Relaxed structures from a DFT study of one Ar atom on free-standing graphene with a six-atom hole (one ring) whose 6 rim atoms each carry one H

They can include metastable forms, forms that only their symmetry keeps from distorting, and reference structures, such as a clean host or a free molecule. Many lattices were held, and may come from another functional. Learned potentials proposed many of the starting structures, and made any amorphous part.

A sheet (1 Ar, 66 C and 6 H atoms), relaxed in r2SCAN+rVV10:
73
Lattice="14.7365 0 0 -7.3683 12.7622 0 0 0 14" pbc="T T F"
C 7.369 9.843 5.748
H 7.369 10.92 5.73
H -5.795 11.829 5.729
H 5.797 11.828 5.739
C 3.689 0.696 5.782
C 6.147 0.681 5.794
C 8.592 0.681 5.796
C 11.05 0.695 5.787
H 1.572 0.881 5.781
H 13.167 0.881 5.786
C 2.506 1.42 5.787
C 4.918 1.395 5.792
C 7.369 1.389 5.797
C 9.82 1.395 5.795
C 12.233 1.419 5.791
H 0.001 1.788 5.811
C 2.471 2.806 5.799
C 4.915 2.81 5.798
C 7.369 2.812 5.799
C 9.824 2.81 5.8
C 12.268 2.805 5.802
C 0.001 2.866 5.808
C -1.217 3.528 5.807
C 1.219 3.528 5.806
C 3.692 3.521 5.801
C 6.146 3.521 5.8
C 8.592 3.521 5.801
C 11.047 3.521 5.803
C -1.226 4.943 5.808
C 1.228 4.943 5.807
C 3.687 4.941 5.802
C 6.144 4.934 5.798
C 8.594 4.934 5.799
C 11.051 4.941 5.804
C -2.459 5.65 5.805
C 0.001 5.647 5.808
C 2.46 5.65 5.803
C 4.911 5.646 5.797
C 7.369 5.639 5.795
C 9.827 5.646 5.799
C -2.457 7.062 5.801
C 0.001 7.069 5.805
C 2.459 7.062 5.799
C 4.91 7.059 5.789
C 7.369 7.061 5.784
C 9.829 7.059 5.791
C -3.681 7.767 5.792
C -1.224 7.774 5.802
C 1.226 7.774 5.801
C 3.683 7.767 5.79
C 6.142 7.765 5.779
C 8.596 7.765 5.78
C -3.677 9.188 5.783
C -1.222 9.187 5.798
C 1.224 9.187 5.797
C 3.678 9.187 5.783
C 6.151 9.18 5.761
C 8.587 9.18 5.762
C -4.898 9.903 5.764
C -2.454 9.898 5.789
C 0.001 9.895 5.798
C 2.455 9.898 5.789
C 4.899 9.903 5.765
C -4.863 11.289 5.753
C -2.45 11.313 5.787
C 0.001 11.319 5.796
C 2.451 11.313 5.788
C 4.864 11.289 5.759
C -3.68 12.013 5.773
C -1.222 12.027 5.794
C 1.223 12.027 5.795
C 3.681 12.013 5.777
Ar 7.391 12.67 8.271

A sheet (1 Ar, 66 C and 6 H atoms), relaxed in r2SCAN+rVV10:
73
Lattice="14.7365 0 0 -7.3683 12.7622 0 0 0 14" pbc="T T F"
H 1.573 0.909 5.742
H 0.001 1.816 5.746
C 3.689 0.724 5.766
C 6.147 0.71 5.782
C 8.592 0.71 5.786
C 11.05 0.724 5.779
H 13.167 0.909 5.765
C 2.506 1.448 5.756
C 4.919 1.424 5.777
C 7.37 1.417 5.786
C 9.82 1.424 5.784
C 12.233 1.448 5.771
C 2.471 2.834 5.764
C 4.915 2.839 5.779
C 7.37 2.841 5.787
C 9.824 2.839 5.784
C 12.268 2.834 5.772
C 0.002 2.894 5.758
C 3.692 3.55 5.776
C 6.147 3.55 5.786
C 8.593 3.55 5.787
C 11.047 3.549 5.78
C -1.217 3.557 5.768
C 1.219 3.557 5.764
C -1.226 4.972 5.777
C 1.229 4.972 5.776
C 3.688 4.97 5.782
C 6.145 4.963 5.788
C 8.595 4.963 5.788
C 11.052 4.97 5.783
C -2.458 5.678 5.783
C 0.001 5.676 5.78
C 2.461 5.678 5.782
C 4.912 5.675 5.788
C 7.37 5.668 5.79
C 9.828 5.675 5.787
C -2.457 7.091 5.786
C 0.001 7.098 5.786
C 2.459 7.091 5.788
C 4.91 7.087 5.79
C 7.37 7.09 5.789
C 9.829 7.087 5.787
C -3.681 7.796 5.786
C -1.224 7.803 5.787
C 1.226 7.803 5.788
C 3.683 7.796 5.79
C 6.142 7.794 5.79
C 8.597 7.794 5.787
C -3.676 9.216 5.783
C -1.222 9.216 5.787
C 1.225 9.216 5.79
C 3.679 9.216 5.79
C 6.151 9.209 5.787
C 8.588 9.209 5.782
C -4.897 9.932 5.777
C -2.453 9.927 5.783
C 0.001 9.924 5.788
C 2.456 9.927 5.79
C 4.9 9.931 5.788
C 7.369 9.871 5.783
H 7.369 10.949 5.78
C -4.862 11.318 5.767
C -2.449 11.342 5.779
C 0.001 11.348 5.787
C 2.452 11.342 5.788
C 4.865 11.318 5.785
H -5.796 11.856 5.759
H 5.798 11.856 5.783
C -3.679 12.041 5.77
C 3.682 12.041 5.784
C -1.221 12.056 5.783
C 1.224 12.056 5.787
Ar 0.04 0.012 8.258

A sheet (1 Ar, 66 C and 6 H atoms), relaxed in r2SCAN+rVV10:
73
Lattice="14.7365 0 0 -7.3683 12.7622 0 0 0 14" pbc="T T F"
Ar 14.713 0.01 5.752
C 3.689 0.718 8.228
C 6.147 0.704 8.215
C 8.592 0.704 8.213
C 11.05 0.718 8.224
H 1.573 0.904 8.248
H 13.166 0.904 8.242
C 2.506 1.442 8.236
C 4.919 1.418 8.219
C 7.37 1.412 8.213
C 9.82 1.418 8.216
C 12.233 1.442 8.232
H 0.001 1.811 8.248
C 2.471 2.828 8.229
C 4.915 2.833 8.217
C 7.37 2.835 8.212
C 9.824 2.833 8.215
C 12.268 2.828 8.227
C 0.001 2.888 8.236
C 3.692 3.544 8.22
C 6.146 3.544 8.213
C 8.593 3.544 8.212
C 11.047 3.543 8.218
C -1.217 3.551 8.228
C 1.219 3.551 8.229
C -1.226 4.966 8.219
C 1.228 4.966 8.219
C 3.688 4.964 8.215
C 6.145 4.957 8.212
C 8.594 4.957 8.212
C 11.052 4.964 8.214
C -2.458 5.672 8.214
C 0.001 5.67 8.216
C 2.461 5.672 8.214
C 4.912 5.669 8.212
C 7.369 5.662 8.211
C 9.827 5.669 8.212
C -2.457 7.085 8.212
C 0.001 7.091 8.212
C 2.459 7.085 8.211
C 4.91 7.081 8.212
C 7.369 7.084 8.213
C 9.829 7.081 8.213
C -3.681 7.79 8.213
C -1.224 7.797 8.211
C 1.226 7.797 8.211
C 3.683 7.79 8.211
C 6.142 7.788 8.214
C 8.597 7.788 8.215
C -3.676 9.21 8.216
C -1.222 9.21 8.211
C 1.224 9.21 8.21
C 3.679 9.21 8.213
C 6.151 9.203 8.22
C 8.588 9.203 8.222
C -4.898 9.926 8.223
C -2.453 9.921 8.215
C 0.001 9.918 8.211
C 2.455 9.921 8.212
C 4.9 9.925 8.22
C 7.369 9.865 8.226
H 7.37 10.943 8.235
C -4.862 11.312 8.23
C -2.449 11.336 8.217
C 0.001 11.342 8.212
C 2.452 11.336 8.214
C 4.864 11.311 8.227
H -5.795 11.851 8.238
H 5.797 11.85 8.236
C -3.679 12.035 8.226
C -1.221 12.05 8.214
C 1.224 12.05 8.212
C 3.681 12.035 8.222
